Relaxed structures from a DFT study of Fe on Ga's site at the intrinsic stacking fault on (111) in GaSb (F-43m)

They can include metastable forms and reference structures, such as a clean host or a free molecule. Learned potentials proposed many of the starting structures, and made any amorphous part.

A guest at one site (FeGa95Sb96, net moment 5 μB), relaxed in r2SCAN:
192
Lattice="13.009 -7.5107 0 0 15.0215 0 0 0 28.3559" pbc="T T T"
Sb 6.504 -3.756 2.636
Sb 10.841 -3.755 2.636
Sb 0 0 2.639
Sb 4.336 0 2.639
Sb 8.673 0 2.636
Sb 2.168 3.755 2.639
Sb 6.505 3.755 2.636
Sb 10.841 3.755 2.636
Sb 0 7.511 2.636
Sb 4.337 7.511 2.636
Sb 8.673 7.511 2.636
Sb 2.168 11.266 2.636
Ga 8.674 -5.007 3.521
Ga 2.169 -1.252 3.522
Ga 6.506 -1.252 3.521
Ga 10.842 -1.252 3.521
Ga 0 2.504 3.522
Ga 4.337 2.504 3.522
Ga 8.673 2.504 3.521
Ga 2.169 6.261 3.521
Ga 6.505 6.259 3.521
Ga 10.84 6.258 3.521
Ga 0.001 10.015 3.521
Ga 4.337 10.015 3.521
Sb 8.673 -5.007 6.177
Sb 2.168 -1.252 6.178
Sb 6.505 -1.252 6.177
Sb 10.841 -1.252 6.177
Sb 0 2.504 6.178
Sb 4.337 2.504 6.178
Sb 8.673 2.503 6.177
Sb 2.168 6.259 6.177
Sb 6.505 6.259 6.177
Sb 10.841 6.259 6.177
Sb 0 10.014 6.177
Sb 4.337 10.014 6.177
Ga 10.841 -6.259 7.061
Ga 4.337 -2.504 7.062
Ga 8.674 -2.504 7.061
Ga 2.169 1.252 7.062
Ga 6.505 1.252 7.061
Ga 10.841 1.252 7.061
Ga 0 5.008 7.061
Ga 4.337 5.008 7.061
Ga 8.673 5.007 7.061
Ga 2.169 8.763 7.061
Ga 6.505 8.763 7.061
Ga 0 12.518 7.061
Sb 10.841 -6.259 9.715
Sb 4.337 -2.504 9.715
Sb 8.673 -2.504 9.715
Sb 2.168 1.251 9.716
Sb 6.505 1.251 9.715
Sb 10.841 1.251 9.715
Sb 0 5.007 9.715
Sb 4.336 5.007 9.715
Sb 8.673 5.007 9.715
Sb 2.168 8.762 9.715
Sb 6.505 8.762 9.715
Sb 0 12.517 9.715
Ga 6.506 -3.756 10.604
Ga 10.842 -3.756 10.604
Ga 0.001 0 10.604
Ga 4.337 0 10.604
Ga 8.674 0 10.604
Ga 2.169 3.756 10.604
Ga 6.505 3.755 10.604
Ga 10.841 3.755 10.604
Ga 0.001 7.511 10.604
Ga 4.337 7.511 10.604
Ga 8.673 7.51 10.604
Ga 2.169 11.266 10.604
Sb 6.504 -3.756 13.274
Sb 10.84 -3.756 13.274
Sb 0 -0.001 13.274
Sb 4.336 -0.001 13.274
Sb 8.672 -0.001 13.274
Sb 2.168 3.754 13.274
Sb 6.504 3.755 13.274
Sb 10.841 3.755 13.274
Sb 0 7.51 13.274
Sb 4.336 7.51 13.274
Sb 8.673 7.51 13.274
Sb 2.168 11.265 13.274
Ga 10.84 -6.26 14.167
Ga 8.672 -2.505 14.167
Ga 2.167 1.251 14.168
Ga 6.503 1.251 14.167
Ga 10.84 1.251 14.166
Ga -0.001 5.006 14.167
Ga 4.335 5.006 14.167
Ga 8.672 5.006 14.167
Ga 2.167 8.761 14.167
Ga 6.504 8.761 14.167
Ga -0.001 12.517 14.167
Ga 4.335 12.517 14.167
Sb 10.843 -6.259 16.836
Sb 4.337 -2.503 16.836
Sb 8.673 -2.503 16.835
Sb 2.169 1.252 16.837
Sb 6.505 1.252 16.836
Sb 10.842 1.252 16.835
Sb 0.002 5.007 16.836
Sb 4.337 5.007 16.836
Sb 8.674 5.008 16.836
Sb 2.169 8.762 16.836
Sb 6.506 8.763 16.835
Sb 0.001 12.519 16.836
Ga 6.506 -3.755 17.724
Ga 10.843 -3.755 17.723
Ga 0.002 0.001 17.727
Ga 4.337 0.001 17.728
Ga 8.674 0.001 17.724
Ga 2.17 3.755 17.727
Ga 6.506 3.756 17.724
Ga 10.843 3.755 17.724
Ga 0.001 7.511 17.724
Ga 4.338 7.511 17.724
Ga 8.674 7.512 17.724
Ga 2.17 11.267 17.724
Sb 6.504 -3.754 20.376
Sb 10.839 -3.754 20.376
Sb 0.003 0.001 20.381
Sb 4.333 0.002 20.381
Sb 8.671 0 20.376
Sb 2.169 3.752 20.381
Sb 6.507 3.756 20.377
Sb 10.842 3.756 20.376
Sb 0.001 7.509 20.376
Sb 4.336 7.509 20.376
Sb 8.675 7.511 20.376
Sb 2.168 11.263 20.377
Ga 8.672 -5.007 21.259
Ga 13.006 -5.005 21.269
Ga 6.503 -1.25 21.262
Ga 10.84 -1.251 21.259
Ga 4.341 2.506 21.271
Ga 8.675 2.504 21.259
Ga 2.169 6.256 21.262
Ga 6.506 6.26 21.259
Ga 10.844 6.26 21.262
Ga 0 10.013 21.259
Ga 4.338 10.013 21.259
Ga 2.169 13.765 21.27
Sb 8.671 -5.005 23.914
Sb 10.839 -1.251 23.913
Sb 2.168 -1.219 23.927
Sb 6.5 -1.249 23.916
Sb 0.028 2.487 23.927
Sb 4.307 2.487 23.929
Sb 8.675 2.505 23.914
Sb 2.169 6.253 23.916
Sb 6.508 6.26 23.914
Sb 10.846 6.262 23.916
Sb 0.001 10.011 23.914
Sb 4.336 10.012 23.914
Ga 10.845 -6.251 24.795
Ga 8.67 -2.501 24.799
Ga 13.005 -2.511 24.794
Fe 2.167 1.252 24.797
Ga 6.5 1.259 24.795
Ga 10.841 1.252 24.801
Ga 4.341 5 24.795
Ga 8.676 5.009 24.799
Ga 2.169 8.759 24.799
Ga 6.505 8.763 24.802
Ga 0.009 12.518 24.795
Ga 4.328 12.518 24.795
Sb 2.169 1.253 27.415
Sb 10.846 -6.26 27.451
Sb 4.335 -2.5 27.451
Sb 8.673 -2.503 27.454
Sb 6.501 1.251 27.451
Sb 10.841 1.252 27.455
Sb 0.003 5.004 27.451
Sb 4.335 5.004 27.451
Sb 8.673 5.007 27.454
Sb 2.169 8.763 27.454
Sb 6.505 8.763 27.455
Sb 0.002 12.522 27.451
Ga 6.504 -3.753 28.337
Ga 10.843 -3.756 28.336
Ga 0.011 0.006 28.339
Ga 4.328 0.006 28.339
Ga 8.671 0.001 28.336
Ga 2.169 3.746 28.339
Ga 6.504 3.755 28.336
Ga 10.844 3.758 28.337
Ga 0.002 7.509 28.336
Ga 4.337 7.509 28.337
Ga 8.676 7.512 28.336
Ga 2.169 11.269 28.336

A guest at one site (FeGa95Sb96, net moment 5 μB), relaxed in r2SCAN:
192
Lattice="13.009 -7.5107 0 0 15.0215 0 0 0 28.3559" pbc="T T T"
Sb 6.504 -3.756 2.638
Sb 10.841 -3.756 2.638
Sb 0 0 2.638
Sb 4.336 0 2.638
Sb 8.673 0 2.638
Sb 2.168 3.755 2.638
Sb 6.504 3.755 2.638
Sb 10.84 3.755 2.638
Sb 0 7.511 2.638
Sb 4.336 7.511 2.638
Sb 8.672 7.51 2.638
Sb 2.168 11.266 2.638
Ga 8.673 -5.007 3.523
Ga 2.168 -1.251 3.523
Ga 6.505 -1.252 3.523
Ga 10.841 -1.252 3.523
Ga 0 2.504 3.523
Ga 4.336 2.504 3.523
Ga 8.673 2.504 3.523
Ga 2.168 6.259 3.523
Ga 6.504 6.259 3.523
Ga 10.841 6.259 3.523
Ga 0 10.015 3.523
Ga 4.337 10.015 3.523
Sb 8.673 -5.007 6.178
Sb 2.168 -1.25 6.179
Sb 6.504 -1.252 6.178
Sb 10.841 -1.252 6.178
Sb 0.001 2.502 6.179
Sb 4.334 2.502 6.179
Sb 8.672 2.503 6.178
Sb 2.168 6.258 6.178
Sb 6.504 6.259 6.178
Sb 10.841 6.259 6.178
Sb 0 10.014 6.178
Sb 4.336 10.014 6.178
Ga 10.842 -6.258 7.062
Ga 4.335 -2.503 7.063
Ga 8.673 -2.503 7.062
Ga 2.168 1.252 7.071
Ga 6.503 1.252 7.063
Ga 10.841 1.252 7.062
Ga 0 5.006 7.063
Ga 4.336 5.006 7.063
Ga 8.673 5.007 7.062
Ga 2.168 8.763 7.062
Ga 6.505 8.763 7.062
Ga 0.001 12.519 7.063
Sb 10.84 -6.258 9.717
Sb 4.335 -2.504 9.717
Sb 8.672 -2.504 9.715
Sb 2.168 1.252 9.723
Sb 6.504 1.252 9.717
Sb 10.84 1.252 9.716
Sb -0.001 5.007 9.717
Sb 4.336 5.007 9.717
Sb 8.672 5.007 9.715
Sb 2.167 8.763 9.715
Sb 6.504 8.762 9.715
Sb 0 12.517 9.717
Ga 6.505 -3.755 10.603
Ga 10.84 -3.755 10.606
Ga 4.342 -0.003 10.615
Ga 8.673 0 10.603
Ga 2.168 3.762 10.615
Ga 6.505 3.756 10.606
Ga 10.841 3.756 10.603
Ga 0 7.511 10.603
Ga 4.336 7.511 10.603
Ga 8.673 7.511 10.603
Ga 13.004 7.508 10.615
Ga 2.168 11.266 10.606
Sb 6.506 -3.756 13.272
Sb 10.845 -3.758 13.275
Sb 0.027 0.015 13.283
Sb 4.308 0.016 13.283
Sb 8.675 -0.003 13.272
Sb 2.168 3.723 13.283
Sb 6.5 3.752 13.275
Sb 10.838 3.754 13.272
Sb 0 7.513 13.272
Sb 4.335 7.514 13.272
Sb 8.671 7.509 13.272
Sb 2.168 11.271 13.275
Ga 4.34 -2.496 14.163
Ga 8.675 -2.506 14.166
Ga 6.5 1.244 14.163
Fe 2.168 1.252 14.169
Ga 10.84 1.251 14.169
Ga 0.008 5.007 14.163
Ga 4.327 5.007 14.162
Ga 8.669 5.005 14.166
Ga 13.004 5.014 14.163
Ga 2.167 8.766 14.166
Ga 6.504 8.762 14.169
Ga 10.846 8.754 14.163
Sb 10.846 -6.262 16.832
Sb 4.337 -2.498 16.832
Sb 8.675 -2.504 16.834
Sb 6.501 1.249 16.832
Sb 2.17 1.253 16.788
Sb 10.842 1.252 16.835
Sb 0.005 5.005 16.832
Sb 4.332 5.005 16.832
Sb 8.672 5.007 16.834
Sb 2.169 8.764 16.834
Sb 6.505 8.763 16.835
Sb 0 12.524 16.832
Ga 6.505 -3.753 17.721
Ga 10.845 -3.757 17.718
Ga 0.013 0.007 17.727
Ga 4.327 0.006 17.727
Ga 8.672 0 17.721
Ga 2.169 3.744 17.726
Ga 6.502 3.754 17.718
Ga 10.843 3.758 17.721
Ga 0.002 7.509 17.722
Ga 4.336 7.51 17.721
Ga 8.676 7.511 17.721
Ga 2.169 11.27 17.718
Sb 6.505 -3.756 20.375
Sb 10.842 -3.756 20.372
Sb 0.001 0 20.379
Sb 4.336 0 20.379
Sb 8.673 0 20.375
Sb 2.168 3.755 20.379
Sb 6.503 3.754 20.372
Sb 10.84 3.755 20.375
Sb 0 7.511 20.375
Sb 4.336 7.511 20.375
Sb 8.673 7.51 20.375
Sb 2.168 11.267 20.372
Ga 8.674 -5.007 21.258
Ga 2.169 -1.252 21.261
Ga 6.506 -1.253 21.259
Ga 10.842 -1.253 21.258
Ga 0 2.504 21.261
Ga 4.337 2.504 21.261
Ga 8.672 2.504 21.258
Ga 2.169 6.261 21.259
Ga 6.505 6.258 21.258
Ga 10.84 6.258 21.259
Ga 0.001 10.016 21.258
Ga 4.336 10.015 21.258
Sb 8.673 -5.007 23.914
Sb 2.168 -1.253 23.916
Sb 6.505 -1.252 23.915
Sb 10.841 -1.252 23.914
Sb -0.001 2.504 23.916
Sb 4.337 2.504 23.916
Sb 8.672 2.503 23.914
Sb 2.168 6.259 23.915
Sb 6.504 6.258 23.913
Sb 10.84 6.259 23.915
Sb 0 10.014 23.914
Sb 4.336 10.014 23.914
Ga 10.841 -6.259 24.799
Ga 4.337 -2.504 24.799
Ga 8.674 -2.504 24.799
Ga 2.169 1.252 24.799
Ga 6.505 1.252 24.8
Ga 10.841 1.252 24.798
Ga 0 5.008 24.8
Ga 4.337 5.008 24.8
Ga 8.672 5.007 24.799
Ga 2.168 8.763 24.799
Ga 6.505 8.762 24.798
Ga 0 12.518 24.8
Sb 10.84 -6.259 27.455
Sb 4.336 -2.504 27.455
Sb 8.673 -2.504 27.454
Sb 2.168 1.252 27.454
Sb 6.505 1.251 27.455
Sb 10.84 1.252 27.454
Sb 0 5.007 27.455
Sb 4.336 5.007 27.455
Sb 8.672 5.007 27.454
Sb 2.168 8.763 27.454
Sb 6.504 8.762 27.453
Sb -0.001 12.517 27.455
Ga 6.505 -3.756 28.339
Ga 10.841 -3.755 28.339
Ga 0 0 28.339
Ga 4.337 0 28.339
Ga 8.673 0 28.339
Ga 2.168 3.756 28.339
Ga 6.505 3.755 28.339
Ga 10.841 3.755 28.339
Ga 0 7.511 28.339
Ga 4.337 7.511 28.339
Ga 8.672 7.511 28.339
Ga 2.168 11.266 28.339

A guest at one site (FeGa95Sb96, net moment 5 μB), relaxed in r2SCAN:
192
Lattice="13.009 -7.5107 0 0 15.0215 0 0 0 28.3559" pbc="T T T"
Sb 6.504 -3.755 2.638
Sb 10.842 -3.756 2.639
Sb 0 0 2.64
Sb 4.336 0 2.639
Sb 8.673 0 2.638
Sb 2.168 3.755 2.639
Sb 6.505 3.755 2.638
Sb 10.841 3.756 2.639
Sb 0 7.51 2.638
Sb 4.336 7.51 2.638
Sb 8.673 7.51 2.639
Sb 2.168 11.267 2.639
Ga 8.673 -5.007 3.522
Ga 2.168 -1.251 3.526
Ga 6.505 -1.251 3.523
Ga 10.841 -1.252 3.523
Ga 0.001 2.503 3.526
Ga 4.337 2.504 3.522
Ga 8.674 2.503 3.523
Ga 2.169 6.259 3.523
Ga 6.505 6.259 3.523
Ga 10.842 6.259 3.526
Ga 0.001 10.014 3.522
Ga 4.337 10.014 3.523
Sb 8.67 -5.006 6.177
Sb 2.165 -1.25 6.183
Sb 6.503 -1.252 6.178
Sb 10.842 -1.254 6.178
Sb 0 2.499 6.182
Sb 4.338 2.504 6.177
Sb 8.673 2.504 6.178
Sb 2.167 6.257 6.178
Sb 6.506 6.259 6.178
Sb 10.843 6.26 6.182
Sb 0 10.011 6.177
Sb 4.335 10.015 6.178
Ga 10.836 -6.256 7.072
Ga 4.334 -2.502 7.063
Ga 8.672 -2.503 7.061
Ga 2.173 1.255 7.073
Ga 6.506 1.252 7.061
Ga 10.841 1.25 7.061
Ga 0.001 5.004 7.064
Ga 4.338 5.008 7.061
Ga 8.676 5.008 7.064
Ga 2.169 8.761 7.061
Ga 6.503 8.763 7.061
Ga 0 12.512 7.072
Sb 4.331 -2.501 9.717
Sb 8.671 -2.503 9.714
Sb 2.137 1.234 9.727
Sb 10.842 1.249 9.714
Sb 6.506 1.253 9.714
Sb 0 5.001 9.717
Sb 4.338 5.007 9.714
Sb 8.677 5.009 9.717
Sb 13.008 5.042 9.726
Sb 10.87 8.744 9.726
Sb 2.167 8.761 9.714
Sb 6.503 8.765 9.714
Ga 6.502 -3.753 10.604
Ga 10.838 -3.765 10.599
Fe -0.001 0 10.613
Ga 4.331 0.007 10.6
Ga 8.673 0 10.607
Ga 2.172 3.747 10.6
Ga 6.507 3.757 10.604
Ga 10.85 3.756 10.6
Ga 0 7.507 10.604
Ga 4.336 7.511 10.607
Ga 8.677 7.517 10.6
Ga 2.158 11.268 10.599
Sb 0 0 13.228
Sb 6.503 -3.755 13.273
Sb 10.84 -3.761 13.27
Sb 4.332 0.002 13.27
Sb 8.672 -0.001 13.274
Sb 2.168 3.75 13.271
Sb 6.505 3.755 13.273
Sb 10.845 3.757 13.271
Sb 0 7.509 13.273
Sb 4.336 7.51 13.274
Sb 8.677 7.513 13.271
Sb 2.163 11.268 13.27
Ga 10.85 -6.265 14.171
Ga 8.673 -2.507 14.165
Ga 13.008 -2.508 14.161
Ga 2.158 1.245 14.171
Ga 6.501 1.251 14.165
Ga 10.841 1.253 14.165
Ga 4.334 5.004 14.165
Ga 8.674 5.008 14.161
Ga 2.166 8.764 14.165
Ga 6.506 8.762 14.165
Ga -0.001 12.528 14.171
Ga 4.332 12.519 14.161
Sb 10.842 -6.259 16.839
Sb 4.337 -2.503 16.832
Sb 8.674 -2.504 16.834
Sb 2.169 1.252 16.839
Sb 6.505 1.252 16.834
Sb 10.842 1.253 16.834
Sb 0.001 5.008 16.832
Sb 4.337 5.007 16.834
Sb 8.673 5.007 16.832
Sb 2.169 8.763 16.834
Sb 6.506 8.763 16.834
Sb 0.001 12.519 16.839
Ga 6.506 -3.755 17.721
Ga 10.843 -3.753 17.723
Ga 0.001 0.001 17.727
Ga 4.338 -0.001 17.723
Ga 8.674 0 17.722
Ga 2.168 3.758 17.723
Ga 6.506 3.756 17.722
Ga 10.84 3.756 17.723
Ga 0.002 7.512 17.721
Ga 4.338 7.511 17.722
Ga 8.673 7.509 17.723
Ga 2.171 11.267 17.723
Sb 6.505 -3.755 20.375
Sb 10.842 -3.755 20.376
Sb 0 0 20.379
Sb 4.337 -0.001 20.376
Sb 8.673 0 20.375
Sb 2.168 3.756 20.376
Sb 6.505 3.755 20.375
Sb 10.841 3.755 20.376
Sb 0 7.511 20.375
Sb 4.337 7.511 20.375
Sb 8.673 7.51 20.376
Sb 2.169 11.266 20.376
Ga 8.674 -5.007 21.259
Ga 2.169 -1.252 21.261
Ga 6.506 -1.252 21.26
Ga 10.842 -1.251 21.26
Ga 0.001 2.504 21.261
Ga 4.337 2.504 21.259
Ga 8.673 2.503 21.26
Ga 2.169 6.26 21.26
Ga 6.505 6.259 21.26
Ga 10.842 6.259 21.261
Ga 0.001 10.015 21.259
Ga 4.338 10.014 21.26
Sb 8.673 -5.007 23.914
Sb 2.169 -1.252 23.916
Sb 6.505 -1.252 23.915
Sb 10.841 -1.251 23.915
Sb 0.001 2.504 23.916
Sb 4.337 2.503 23.914
Sb 8.673 2.503 23.915
Sb 2.169 6.259 23.915
Sb 6.505 6.259 23.915
Sb 10.841 6.259 23.916
Sb 0.001 10.014 23.914
Sb 4.337 10.014 23.915
Ga 10.842 -6.259 24.8
Ga 4.338 -2.504 24.8
Ga 8.674 -2.504 24.8
Ga 2.169 1.252 24.8
Ga 6.505 1.252 24.8
Ga 10.842 1.252 24.8
Ga 0.001 5.008 24.8
Ga 4.337 5.007 24.8
Ga 8.673 5.007 24.8
Ga 2.169 8.763 24.8
Ga 6.506 8.762 24.8
Ga 0.001 12.518 24.8
Sb 10.841 -6.259 27.455
Sb 4.337 -2.504 27.455
Sb 8.673 -2.504 27.455
Sb 2.169 1.252 27.455
Sb 6.505 1.252 27.455
Sb 10.841 1.252 27.455
Sb 0.001 5.007 27.455
Sb 4.337 5.007 27.455
Sb 8.673 5.007 27.455
Sb 2.169 8.763 27.455
Sb 6.505 8.762 27.455
Sb 0 12.518 27.455
Ga 6.506 -3.755 28.339
Ga 10.842 -3.755 28.34
Ga 0.001 0 28.34
Ga 4.337 0 28.34
Ga 8.674 0 28.339
Ga 2.169 3.755 28.34
Ga 6.505 3.755 28.339
Ga 10.842 3.756 28.34
Ga 0.001 7.511 28.339
Ga 4.337 7.511 28.339
Ga 8.674 7.511 28.34
Ga 2.169 11.266 28.34

A guest at one site (FeGa95Sb96, net moment 5 μB), relaxed in r2SCAN:
192
Lattice="13.009 -7.5107 0 0 15.0215 0 0 0 28.3559" pbc="T T T"
Sb 6.505 -3.755 2.638
Sb 10.841 -3.755 2.638
Sb 0 0 2.638
Sb 4.337 0 2.638
Sb 8.673 0 2.638
Sb 2.168 3.756 2.638
Sb 6.505 3.755 2.638
Sb 10.841 3.755 2.638
Sb 0 7.511 2.638
Sb 4.337 7.511 2.638
Sb 8.673 7.511 2.638
Sb 2.169 11.266 2.638
Ga 8.673 -5.007 3.522
Ga 2.169 -1.251 3.522
Ga 6.505 -1.252 3.523
Ga 10.841 -1.251 3.523
Ga 0.001 2.504 3.522
Ga 4.337 2.504 3.522
Ga 8.673 2.504 3.523
Ga 2.169 6.26 3.523
Ga 6.505 6.259 3.523
Ga 10.841 6.259 3.522
Ga 0.001 10.015 3.522
Ga 4.337 10.015 3.523
Sb 8.673 -5.008 6.178
Sb 2.168 -1.252 6.178
Sb 6.505 -1.252 6.178
Sb 10.841 -1.252 6.178
Sb 0 2.503 6.178
Sb 4.336 2.503 6.178
Sb 8.673 2.503 6.178
Sb 2.168 6.259 6.178
Sb 6.504 6.259 6.178
Sb 10.841 6.259 6.178
Sb 0 10.014 6.178
Sb 4.337 10.014 6.178
Ga 10.841 -6.259 7.063
Ga 4.337 -2.503 7.062
Ga 8.673 -2.504 7.062
Ga 2.169 1.252 7.063
Ga 6.505 1.252 7.062
Ga 10.841 1.252 7.062
Ga 0.001 5.007 7.062
Ga 4.337 5.007 7.062
Ga 8.674 5.007 7.062
Ga 2.169 8.763 7.062
Ga 6.505 8.763 7.062
Ga 0 12.518 7.063
Sb 10.842 -6.26 9.717
Sb 4.336 -2.504 9.716
Sb 8.673 -2.504 9.716
Sb 2.167 1.25 9.717
Sb 6.504 1.251 9.716
Sb 10.841 1.251 9.716
Sb 0 5.006 9.716
Sb 4.336 5.007 9.716
Sb 8.673 5.007 9.716
Sb 2.168 8.762 9.716
Sb 6.504 8.762 9.716
Sb 0 12.519 9.717
Ga 6.505 -3.756 10.604
Ga 10.841 -3.756 10.605
Ga 0.001 0 10.613
Ga 4.336 0 10.605
Ga 8.673 0 10.605
Ga 2.169 3.754 10.605
Ga 6.505 3.755 10.604
Ga 10.842 3.756 10.605
Ga 0 7.51 10.604
Ga 4.337 7.511 10.605
Ga 8.674 7.511 10.605
Ga 2.168 11.267 10.605
Sb 6.504 -3.756 13.274
Sb 10.841 -3.755 13.276
Sb 0 -0.001 13.281
Sb 4.336 -0.001 13.276
Sb 8.673 -0.001 13.274
Sb 2.168 3.755 13.276
Sb 6.505 3.755 13.274
Sb 10.84 3.755 13.276
Sb 0 7.51 13.274
Sb 4.336 7.51 13.274
Sb 8.672 7.509 13.276
Sb 2.169 11.266 13.276
Ga 10.835 -6.257 14.177
Ga 8.672 -2.505 14.166
Ga 2.172 1.254 14.179
Ga 6.504 1.251 14.166
Ga 10.84 1.25 14.166
Ga -0.001 5.007 14.169
Ga 4.336 5.006 14.166
Ga 8.671 5.006 14.169
Ga 2.167 8.761 14.166
Ga 6.504 8.762 14.166
Ga -0.001 12.511 14.177
Ga 4.337 12.516 14.17
Sb 10.866 -6.274 16.845
Sb 4.331 -2.501 16.837
Sb 8.67 -2.503 16.833
Sb 2.144 1.237 16.847
Sb 10.842 1.247 16.834
Sb 6.507 1.253 16.834
Sb 0.001 5.001 16.837
Sb 4.34 5.008 16.834
Sb 8.678 5.009 16.837
Sb 2.168 8.759 16.834
Sb 6.502 8.765 16.834
Sb 0 12.546 16.845
Ga 6.502 -3.753 17.723
Ga 10.837 -3.763 17.719
Fe 0 -0.001 17.712
Ga 4.334 0.007 17.72
Ga 8.673 -0.001 17.726
Ga 2.174 3.749 17.72
Ga 6.508 3.757 17.724
Ga 10.85 3.754 17.719
Ga 0.001 7.506 17.724
Ga 4.337 7.511 17.726
Ga 8.676 7.518 17.719
Ga 2.16 11.265 17.72
Sb 0.001 0 20.33
Sb 6.505 -3.756 20.376
Sb 10.844 -3.759 20.373
Sb 4.333 -0.001 20.374
Sb 8.673 0 20.377
Sb 2.166 3.752 20.374
Sb 6.505 3.755 20.376
Sb 10.843 3.759 20.374
Sb 0.001 7.51 20.376
Sb 4.337 7.511 20.377
Sb 8.678 7.51 20.373
Sb 2.167 11.27 20.374
Ga 8.676 -5.008 21.257
Ga 6.503 -1.251 21.258
Ga 10.843 -1.255 21.258
Ga 2.159 -1.245 21.259
Ga 0.002 2.492 21.259
Ga 4.336 2.503 21.258
Ga 8.676 2.506 21.258
Ga 2.169 6.256 21.258
Ga 6.509 6.26 21.258
Ga 10.853 6.265 21.26
Ga 0.001 10.016 21.258
Ga 4.335 10.016 21.258
Sb 8.673 -5.007 23.913
Sb 2.168 -1.251 23.915
Sb 6.505 -1.252 23.914
Sb 10.841 -1.252 23.914
Sb 0.001 2.503 23.916
Sb 4.337 2.503 23.914
Sb 8.673 2.503 23.914
Sb 2.169 6.259 23.914
Sb 6.505 6.259 23.914
Sb 10.842 6.259 23.916
Sb 0 10.014 23.913
Sb 4.337 10.014 23.914
Ga 10.842 -6.259 24.799
Ga 4.338 -2.504 24.798
Ga 8.674 -2.504 24.798
Ga 2.169 1.252 24.799
Ga 6.505 1.252 24.798
Ga 10.842 1.252 24.798
Ga 0.001 5.008 24.798
Ga 4.337 5.007 24.798
Ga 8.673 5.007 24.798
Ga 2.169 8.763 24.798
Ga 6.506 8.763 24.798
Ga 0.001 12.518 24.799
Sb 10.841 -6.259 27.454
Sb 4.336 -2.503 27.454
Sb 8.673 -2.503 27.454
Sb 2.169 1.252 27.455
Sb 6.505 1.252 27.454
Sb 10.841 1.252 27.454
Sb 0 5.007 27.454
Sb 4.337 5.008 27.454
Sb 8.673 5.007 27.454
Sb 2.169 8.762 27.454
Sb 6.505 8.763 27.454
Sb 0 12.518 27.455
Ga 6.506 -3.755 28.338
Ga 10.842 -3.755 28.338
Ga 0.001 0 28.339
Ga 4.337 0.001 28.338
Ga 8.673 0 28.339
Ga 2.169 3.756 28.338
Ga 6.505 3.756 28.339
Ga 10.841 3.756 28.338
Ga 0.001 7.512 28.338
Ga 4.337 7.511 28.339
Ga 8.673 7.511 28.338
Ga 2.169 11.266 28.338
